Relaxed surfaces of BiGaSe3 (Ama2)

Miller indices refer to the conventional cell with roughly a = 4.0 Å, b = 22.4 Å, c = 6.5 Å. A slab's termination, or an adsorbate's site, needn't be the most stable one. Unless it was free, the lattice is the bulk crystal's, which may come from another functional.

A (010) slab (2 Bi, 2 Ga and 6 Se atoms), relaxed in r2SCAN+D4:
10
Lattice="4.0208 0 0 0 6.4881 0 0 0 22.5575" pbc="T T F"
Se 1.005 1.858 7.208
Se 3.016 5.172 7.716
Ga 3.016 2.881 8.28
Bi 1.005 6.485 9.319
Se 3.016 1.863 10.454
Se 1.005 5.107 12.104
Bi 3.016 3.241 13.239
Ga 1.005 6.125 14.278
Se 1.005 1.928 14.842
Se 3.016 5.102 15.349
